Relaxed crystal structures

Sr2MoO4 (Immm), relaxed in r2SCAN+U:
{"group": "Immm", "cell": {"a": 3.887, "b": 4.014, "c": 12.824}, "sites": [["Sr", "4i", 0, 0, 0.3517], ["Mo", "2a", 0, 0, 0], ["O", "2b", 0, 0.5, 0.5], ["O", "2d", 0.5, 0, 0.5], ["O", "4i", 0, 0, 0.1632]]}

SrGdMoO4 (Cmc21), relaxed in r2SCAN+U:
{"group": "Cmc2_1", "cell": {"a": 5.571, "b": 12.063, "c": 5.917}, "sites": [["Sr", "4a", 0, 0.8964, 0.985], ["Gd", "4a", 0, 0.6064, 0.0117], ["Mo", "4a", 0, 0.2524, 0.0031], ["O", "8b", 0.241, 0.2848, 0.2626], ["O", "4a", 0, 0.4338, 0.8941], ["O", "4a", 0, 0.085, 0.0739]]}

SrGdMo2O6 (P21), relaxed in r2SCAN+U:
{"group": "P2_1", "cell": {"a": 5.519, "b": 5.833, "c": 7.946, "beta": 89.45}, "sites": [["Gd", "2a", 0.7351, 0.058, -0.0022], ["Sr", "2a", 0.7629, 0.9471, 0.5001], ["Mo", "2a", 0.2479, -0.004, 0.7533], ["Mo", "2a", 0.2449, -0.0046, 0.2486], ["O", "2a", 0.8595, 0.4499, 0.9951], ["O", "2a", 0.6764, 0.5205, 0.5101], ["O", "2a", 0.4589, 0.2986, 0.812], ["O", "2a", 0.0534, 0.6863, 0.7234], ["O", "2a", 0.4477, 0.291, 0.1814], ["O", "2a", 0.0624, 0.6907, 0.2834]]}

SrMo2O4 (Cmcm), relaxed in r2SCAN+U:
{"group": "Cmcm", "cell": {"a": 3.227, "b": 10.381, "c": 10.619}, "sites": [["Sr", "4c", 0, 0.385, 0.25], ["Mo", "8f", 0, 0.1312, 0.0675], ["O", "4b", 0, 0.5, 0], ["O", "4c", 0, 0.0577, 0.25], ["O", "8f", 0, 0.2379, 0.6065]]}

SrMo2O4 (P21/m), relaxed in r2SCAN+U:
{"group": "P2_1/m", "cell": {"a": 5.499, "b": 6.202, "c": 6.169, "beta": 105.84}, "sites": [["Sr", "2e", 0.1985, 0.25, 0.5042], ["Mo", "2e", -0.0166, 0.25, 0.9816], ["Mo", "2b", 0.5, 0, 0], ["O", "2e", 0.3669, 0.25, 0.1757], ["O", "2e", 0.5965, 0.25, 0.7988], ["O", "4f", 0.8932, 0.0046, 0.2013]]}

SrMo2O4 (P21/m), relaxed in r2SCAN:
{"group": "P2_1/m", "cell": {"a": 4.873, "b": 5.623, "c": 6.582, "beta": 103.66}, "sites": [["Sr", "2e", 0.2068, 0.25, 0.5056], ["Mo", "2e", -0.001, 0.25, 0.9973], ["Mo", "2b", 0.5, 0, 0], ["O", "2e", 0.4086, 0.25, 0.2092], ["O", "2e", 0.6089, 0.25, 0.7892], ["O", "4f", 0.9044, 0.0027, 0.2165]]}

SrMo2O4 (P2/c), relaxed in r2SCAN+U:
{"group": "P2/c", "cell": {"a": 6.104, "b": 6.19, "c": 5.532, "beta": 105.45}, "sites": [["Sr", "2f", 0.5, 0.8111, 0.25], ["Mo", "2e", 0, 0.1358, 0.25], ["Mo", "2e", 0, 0.6336, 0.25], ["O", "4g", 0.203, 0.8895, 0.4826], ["O", "4g", 0.1893, 0.3864, 0.4767]]}
